Relaxed surfaces of YNi3Ge3 (P4/nmm)

Miller indices refer to the conventional cell with roughly a = 4.0 Å, c = 13.0 Å. A slab's termination, or an adsorbate's site, needn't be the most stable one. Unless it was free, the lattice is the bulk crystal's, which may come from another functional.

A (001) slab (12 Ge, 12 Ni and 4 Y atoms), relaxed in r2SCAN:
28
Lattice="4.0725 0 0 0 8.1449 0 0 0 27.6185" pbc="T T F"
Ge 3.472 0.615 8.073
Ge 2.617 4.688 8.073
Ni 1.44 1.035 9.044
Ni 3.401 2.728 9.022
Ni 0.577 5.107 9.044
Ni 2.688 6.8 9.022
Ge 1.313 3.112 10.038
Ge 0.704 7.184 10.038
Y 3.023 0.993 11.49
Y 3.066 5.066 11.49
Ge 1.069 3.027 12.618
Ge 0.948 7.1 12.618
Ni 0.937 0.985 13.801
Ni 3.116 3.095 13.809
Ni 1.08 5.058 13.801
Ni 2.973 7.167 13.809
Ge 2.984 1.053 14.992
Ge 3.105 5.125 14.992
Y 1.03 3.087 16.12
Y 0.987 7.159 16.12
Ge 2.74 0.968 17.572
Ge 3.349 5.041 17.572
Ni 0.652 1.352 18.588
Ni 2.613 3.045 18.566
Ni 1.365 5.425 18.588
Ni 3.476 7.118 18.566
Ge 0.581 3.465 19.537
Ge 1.436 7.537 19.537
